Relaxed crystal structures

MoOCl (P21/m), relaxed in r2SCAN+rVV10:
{"group": "P2_1/m", "cell": {"a": 3.05, "b": 4.074, "c": 7.878, "beta": 92.33}, "sites": [["Mo", "2e", 0.2028, 0.25, 0.1029], ["O", "2e", 0.693, 0.25, 0.9083], ["Cl", "2e", 0.7321, 0.25, 0.3396]]}

FeOBr (P21/c), relaxed in r2SCAN+rVV10:
{"group": "P2_1/c", "cell": {"a": 7.876, "b": 5.592, "c": 5.901, "beta": 72.68}, "sites": [["Fe", "4e", 0.11, 0.1551, 0.1003], ["O", "4e", -0.007, 0.1556, 0.8483], ["Br", "4e", 0.3317, 0.0612, 0.3242]]}
